Relaxed structures from a DFT study of SiCl2 adsorbed on Si-terminated TaSi2(10-12)

They can include metastable forms and reference structures, such as a clean host or a free molecule. Learned potentials proposed many of the starting structures, and made any amorphous part.

A slab (Cl2Si61Ta27), relaxed in rev-vdW-DF2 with the first 45 atoms held:
90
Lattice="14.3049 0 0 -4.6427 10.6756 0 0 0 25" pbc="T T F"
Si 10.787 1.638 6
Si 6.519 2.264 6.038
Si -0.298 5.197 6
Si 9.74 5.822 6.038
Si 2.923 8.755 6
Si -1.344 9.381 6.038
Si 13.721 0.529 6.488
Si 2.636 4.087 6.488
Si 5.857 7.646 6.488
Ta 8.317 0.564 6.88
Si 4.068 1.101 6.86
Ta 11.538 4.123 6.88
Si 7.289 4.66 6.86
Ta 0.454 7.681 6.88
Si 10.509 8.218 6.86
Ta 0.257 3.004 7.31
Ta 3.478 6.563 7.31
Ta 6.698 10.121 7.31
Ta 1.67 0.107 7.74
Ta 4.891 3.665 7.74
Ta 8.112 7.224 7.74
Si 9.069 3.049 7.759
Si -2.015 6.607 7.759
Si 1.205 10.166 7.759
Si 12.182 1.921 8.132
Si 1.098 5.48 8.132
Si 4.319 9.038 8.132
Si 6.761 2.045 8.581
Si 2.493 2.671 8.62
Si 9.981 5.604 8.581
Si 5.714 6.229 8.62
Si -1.103 9.162 8.581
Si 8.935 9.788 8.62
Si 9.695 0.936 9.069
Si -1.389 4.494 9.069
Si 1.831 8.053 9.069
Si 0.042 1.508 9.442
Si 3.263 5.067 9.442
Si 6.483 8.625 9.442
Ta 4.291 0.971 9.461
Ta 7.512 4.53 9.461
Ta 10.733 8.088 9.461
Ta 10.536 3.411 9.891
Ta -0.548 6.97 9.891
Ta 2.672 10.528 9.891
Ta 11.957 0.508 10.296
Si 5.045 3.445 10.312
Ta 0.864 4.069 10.297
Si 8.266 7.005 10.325
Ta 4.085 7.632 10.303
Si -2.812 10.57 10.313
Si 8.178 2.324 10.695
Si 11.406 5.887 10.696
Si 0.31 9.438 10.697
Si 12.767 3.083 11.171
Si 5.92 6.011 11.239
Si 1.692 6.642 11.172
Si 4.907 10.202 11.172
Si 2.705 2.461 11.258
Si 9.156 9.562 11.311
Si 5.651 1.367 11.714
Si 8.864 4.914 11.713
Si -2.26 8.489 11.786
Ta 0.276 1.432 12.015
Ta 3.508 4.971 12.024
Ta 6.712 8.533 12.018
Si 10.391 1.922 12.194
Si -0.657 5.465 12.179
Si 2.543 9.04 12.21
Ta 3.339 0.233 12.388
Ta 6.547 3.79 12.39
Ta 9.762 7.302 12.451
Ta 7.913 0.921 12.84
Ta 11.135 4.463 12.835
Ta 0.041 8.03 12.842
Si 12.177 0.273 12.936
Si 1.136 3.823 12.942
Si 4.352 7.39 12.948
Si 4.146 2.668 13.249
Si 7.333 6.229 13.25
Si -3.685 9.959 13.316
Si 12.751 2.631 13.583
Si 8.875 3.31 13.623
Si 1.681 6.208 13.577
Si -2.169 6.791 13.613
Si 4.905 9.772 13.58
Si 1.011 10.43 13.61
Si 9.699 8.32 14.836
Cl 8.044 9.054 15.898
Cl -3.239 8.001 16.396

A slab (Cl2Si61Ta27), relaxed in rev-vdW-DF2 with the first 45 atoms held:
90
Lattice="14.3049 0 0 -4.6427 10.6756 0 0 0 25" pbc="T T F"
Si 10.787 1.638 6
Si 6.519 2.264 6.038
Si -0.298 5.197 6
Si 9.74 5.822 6.038
Si 2.923 8.755 6
Si -1.344 9.381 6.038
Si 13.721 0.529 6.488
Si 2.636 4.087 6.488
Si 5.857 7.646 6.488
Ta 8.317 0.564 6.88
Si 4.068 1.101 6.86
Ta 11.538 4.123 6.88
Si 7.289 4.66 6.86
Ta 0.454 7.681 6.88
Si 10.509 8.218 6.86
Ta 0.257 3.004 7.31
Ta 3.478 6.563 7.31
Ta 6.698 10.121 7.31
Ta 1.67 0.107 7.74
Ta 4.891 3.665 7.74
Ta 8.112 7.224 7.74
Si 9.069 3.049 7.759
Si -2.015 6.607 7.759
Si 1.205 10.166 7.759
Si 12.182 1.921 8.132
Si 1.098 5.48 8.132
Si 4.319 9.038 8.132
Si 6.761 2.045 8.581
Si 2.493 2.671 8.62
Si 9.981 5.604 8.581
Si 5.714 6.229 8.62
Si -1.103 9.162 8.581
Si 8.935 9.788 8.62
Si 9.695 0.936 9.069
Si -1.389 4.494 9.069
Si 1.831 8.053 9.069
Si 0.042 1.508 9.442
Si 3.263 5.067 9.442
Si 6.483 8.625 9.442
Ta 4.291 0.971 9.461
Ta 7.512 4.53 9.461
Ta 10.733 8.088 9.461
Ta 10.536 3.411 9.891
Ta -0.548 6.97 9.891
Ta 2.672 10.528 9.891
Ta 11.948 0.517 10.301
Si 5.048 3.445 10.312
Ta 0.864 4.072 10.305
Si 8.264 6.999 10.313
Ta 4.081 7.633 10.301
Si -2.82 10.56 10.311
Si 8.176 2.324 10.698
Si 11.401 5.887 10.702
Si 0.321 9.448 10.69
Si 2.71 2.453 11.235
Si 12.777 3.084 11.179
Si 1.695 6.671 11.227
Si 4.913 10.2 11.172
Si 5.927 6.022 11.261
Si 9.139 9.575 11.255
Si 5.655 1.372 11.7
Si 8.87 4.919 11.718
Si -2.222 8.487 11.713
Ta 0.283 1.403 12.024
Ta 3.519 4.962 12.017
Ta 6.726 8.528 12.024
Si 10.4 1.927 12.208
Si -0.663 5.48 12.217
Si 2.536 9.049 12.214
Ta 3.327 0.239 12.38
Ta 6.545 3.794 12.388
Ta 9.762 7.351 12.387
Ta 7.91 0.918 12.849
Ta 11.137 4.471 12.843
Si 12.207 0.259 12.943
Si 1.142 3.748 12.939
Si 4.354 7.384 12.937
Ta 0.043 8.068 12.873
Si 4.137 2.67 13.235
Si 7.373 6.223 13.247
Si -3.717 9.779 13.242
Si 12.734 2.62 13.582
Si 8.864 3.315 13.624
Si 1.675 6.001 13.604
Si -2.232 6.867 13.586
Si 4.911 9.775 13.576
Si 0.994 10.462 13.63
Si 0.845 7.547 15.25
Cl 2.455 8.375 16.284
Cl -0.181 6.463 16.702

A slab (Cl2Si61Ta27), relaxed in rev-vdW-DF2 with the first 45 atoms held:
90
Lattice="14.3049 0 0 -4.6427 10.6756 0 0 0 25" pbc="T T F"
Si 10.787 1.638 6
Si 6.519 2.264 6.038
Si -0.298 5.197 6
Si 9.74 5.822 6.038
Si 2.923 8.755 6
Si -1.344 9.381 6.038
Si 13.721 0.529 6.488
Si 2.636 4.087 6.488
Si 5.857 7.646 6.488
Ta 8.317 0.564 6.88
Si 4.068 1.101 6.86
Ta 11.538 4.123 6.88
Si 7.289 4.66 6.86
Ta 0.454 7.681 6.88
Si 10.509 8.218 6.86
Ta 0.257 3.004 7.31
Ta 3.478 6.563 7.31
Ta 6.698 10.121 7.31
Ta 1.67 0.107 7.74
Ta 4.891 3.665 7.74
Ta 8.112 7.224 7.74
Si 9.069 3.049 7.759
Si -2.015 6.607 7.759
Si 1.205 10.166 7.759
Si 12.182 1.921 8.132
Si 1.098 5.48 8.132
Si 4.319 9.038 8.132
Si 6.761 2.045 8.581
Si 2.493 2.671 8.62
Si 9.981 5.604 8.581
Si 5.714 6.229 8.62
Si -1.103 9.162 8.581
Si 8.935 9.788 8.62
Si 9.695 0.936 9.069
Si -1.389 4.494 9.069
Si 1.831 8.053 9.069
Si 0.042 1.508 9.442
Si 3.263 5.067 9.442
Si 6.483 8.625 9.442
Ta 4.291 0.971 9.461
Ta 7.512 4.53 9.461
Ta 10.733 8.088 9.461
Ta 10.536 3.411 9.891
Ta -0.548 6.97 9.891
Ta 2.672 10.528 9.891
Ta 11.948 0.519 10.303
Si 5.046 3.443 10.309
Ta 0.865 4.069 10.305
Si 8.255 6.997 10.311
Ta 4.083 7.633 10.294
Si -2.814 10.56 10.311
Si 8.173 2.332 10.695
Si 11.396 5.864 10.736
Si 0.316 9.452 10.689
Si 12.771 3.094 11.185
Si 5.92 6.019 11.24
Si 1.7 6.635 11.163
Si 9.142 9.572 11.223
Si 4.914 10.196 11.167
Si 2.707 2.46 11.255
Si 5.643 1.367 11.716
Si 8.874 4.932 11.72
Si -2.212 8.476 11.726
Ta 0.288 1.417 12.022
Ta 3.514 4.967 12.021
Ta 6.723 8.524 12.016
Si 10.427 1.892 12.191
Si -0.657 5.465 12.207
Si 2.553 9.033 12.196
Ta 3.325 0.232 12.394
Ta 6.54 3.799 12.392
Ta 9.753 7.37 12.431
Ta 7.907 0.888 12.825
Ta 0.087 8.05 12.817
Ta 11.13 4.457 12.926
Si 4.358 7.367 12.938
Si 12.23 0.221 12.954
Si 1.152 3.825 12.951
Si -3.733 9.835 13.205
Si 4.136 2.67 13.254
Si 7.346 6.244 13.256
Si 8.832 3.216 13.52
Si 12.773 2.599 13.57
Si 1.704 6.215 13.565
Si -2.082 6.901 13.627
Si 4.876 9.732 13.57
Si 1.012 10.424 13.611
Si 10.177 6.99 14.881
Cl 10.57 4.947 15.585
Cl 9.905 8.01 16.665

A slab (Cl2Si61Ta27), relaxed in rev-vdW-DF2 with the first 45 atoms held:
90
Lattice="14.3049 0 0 -4.6427 10.6756 0 0 0 25" pbc="T T F"
Si 10.787 1.638 6
Si 6.519 2.264 6.038
Si -0.298 5.197 6
Si 9.74 5.822 6.038
Si 2.923 8.755 6
Si -1.344 9.381 6.038
Si 13.721 0.529 6.488
Si 2.636 4.087 6.488
Si 5.857 7.646 6.488
Ta 8.317 0.564 6.88
Si 4.068 1.101 6.86
Ta 11.538 4.123 6.88
Si 7.289 4.66 6.86
Ta 0.454 7.681 6.88
Si 10.509 8.218 6.86
Ta 0.257 3.004 7.31
Ta 3.478 6.563 7.31
Ta 6.698 10.121 7.31
Ta 1.67 0.107 7.74
Ta 4.891 3.665 7.74
Ta 8.112 7.224 7.74
Si 9.069 3.049 7.759
Si -2.015 6.607 7.759
Si 1.205 10.166 7.759
Si 12.182 1.921 8.132
Si 1.098 5.48 8.132
Si 4.319 9.038 8.132
Si 6.761 2.045 8.581
Si 2.493 2.671 8.62
Si 9.981 5.604 8.581
Si 5.714 6.229 8.62
Si -1.103 9.162 8.581
Si 8.935 9.788 8.62
Si 9.695 0.936 9.069
Si -1.389 4.494 9.069
Si 1.831 8.053 9.069
Si 0.042 1.508 9.442
Si 3.263 5.067 9.442
Si 6.483 8.625 9.442
Ta 4.291 0.971 9.461
Ta 7.512 4.53 9.461
Ta 10.733 8.088 9.461
Ta 10.536 3.411 9.891
Ta -0.548 6.97 9.891
Ta 2.672 10.528 9.891
Ta 11.947 0.516 10.305
Si 5.049 3.449 10.31
Ta 0.867 4.076 10.303
Si 8.261 6.999 10.306
Ta 4.085 7.635 10.3
Si -2.814 10.56 10.309
Si 8.175 2.326 10.696
Si 11.395 5.871 10.693
Si 0.315 9.456 10.697
Si 1.698 6.637 11.145
Si 12.777 3.082 11.178
Si 9.142 9.58 11.235
Si 4.915 10.201 11.172
Si 2.699 2.466 11.263
Si 5.922 6.023 11.262
Si 5.654 1.375 11.702
Si 8.866 4.922 11.718
Si -2.193 8.469 11.724
Ta 0.289 1.414 12.023
Ta 3.509 4.963 12.025
Ta 6.735 8.532 12.023
Si 10.401 1.916 12.207
Si -0.696 5.497 12.216
Si 2.538 9.048 12.2
Ta 3.325 0.241 12.38
Ta 6.545 3.796 12.383
Ta 9.754 7.359 12.374
Ta 7.908 0.909 12.841
Ta 11.128 4.456 12.837
Si 4.352 7.393 12.936
Ta 0.091 8.049 12.875
Si 12.22 0.254 12.951
Si 1.099 3.816 12.953
Si 4.156 2.666 13.239
Si 7.376 6.233 13.24
Si -3.74 9.809 13.215
Si 1.695 6.172 13.521
Si 12.733 2.611 13.581
Si 8.856 3.306 13.613
Si -2.333 6.815 13.624
Si 4.906 9.766 13.578
Si 1.003 10.47 13.623
Si -0.696 7.825 15.271
Cl -1.648 9.227 16.471
Cl -0.303 6.237 16.561

A slab (Cl2Si61Ta27), relaxed in rev-vdW-DF2 with the first 45 atoms held:
90
Lattice="14.3049 0 0 -4.6427 10.6756 0 0 0 25" pbc="T T F"
Si 10.787 1.638 6
Si 6.519 2.264 6.038
Si -0.298 5.197 6
Si 9.74 5.822 6.038
Si 2.923 8.755 6
Si -1.344 9.381 6.038
Si 13.721 0.529 6.488
Si 2.636 4.087 6.488
Si 5.857 7.646 6.488
Ta 8.317 0.564 6.88
Si 4.068 1.101 6.86
Ta 11.538 4.123 6.88
Si 7.289 4.66 6.86
Ta 0.454 7.681 6.88
Si 10.509 8.218 6.86
Ta 0.257 3.004 7.31
Ta 3.478 6.563 7.31
Ta 6.698 10.121 7.31
Ta 1.67 0.107 7.74
Ta 4.891 3.665 7.74
Ta 8.112 7.224 7.74
Si 9.069 3.049 7.759
Si -2.015 6.607 7.759
Si 1.205 10.166 7.759
Si 12.182 1.921 8.132
Si 1.098 5.48 8.132
Si 4.319 9.038 8.132
Si 6.761 2.045 8.581
Si 2.493 2.671 8.62
Si 9.981 5.604 8.581
Si 5.714 6.229 8.62
Si -1.103 9.162 8.581
Si 8.935 9.788 8.62
Si 9.695 0.936 9.069
Si -1.389 4.494 9.069
Si 1.831 8.053 9.069
Si 0.042 1.508 9.442
Si 3.263 5.067 9.442
Si 6.483 8.625 9.442
Ta 4.291 0.971 9.461
Ta 7.512 4.53 9.461
Ta 10.733 8.088 9.461
Ta 10.536 3.411 9.891
Ta -0.548 6.97 9.891
Ta 2.672 10.528 9.891
Ta 11.956 0.514 10.305
Si 5.044 3.438 10.307
Ta 0.865 4.058 10.287
Si 8.275 7 10.319
Ta 4.079 7.633 10.298
Si -2.81 10.572 10.305
Si 8.179 2.327 10.693
Si 11.386 5.882 10.7
Si 0.318 9.437 10.686
Si 2.709 2.461 11.248
Si 12.767 3.078 11.167
Si 5.898 5.992 11.198
Si 1.699 6.634 11.167
Si 4.911 10.201 11.172
Si 9.128 9.565 11.319
Si 5.665 1.363 11.708
Si 8.858 4.918 11.732
Si -2.239 8.47 11.745
Ta 0.286 1.439 12.005
Ta 3.505 4.959 12.026
Ta 6.711 8.516 12.016
Si 10.383 1.918 12.205
Si -0.643 5.461 12.188
Si 2.541 9.033 12.199
Ta 3.359 0.232 12.356
Ta 6.544 3.776 12.376
Ta 9.717 7.322 12.448
Ta 7.916 0.912 12.833
Ta 11.136 4.459 12.823
Ta 0.061 8.033 12.817
Si 1.141 3.811 12.933
Si 4.351 7.374 12.941
Si 12.167 0.266 12.952
Si 4.155 2.662 13.237
Si 7.223 6.207 13.203
Si -3.591 9.973 13.254
Si 12.765 2.641 13.578
Si 8.879 3.311 13.631
Si 1.682 6.203 13.565
Si -2.216 6.81 13.628
Si 4.87 9.735 13.578
Si 1.012 10.416 13.608
Si -3.182 8.486 14.976
Cl 9.15 7.626 15.242
Cl -2.527 9.007 16.873
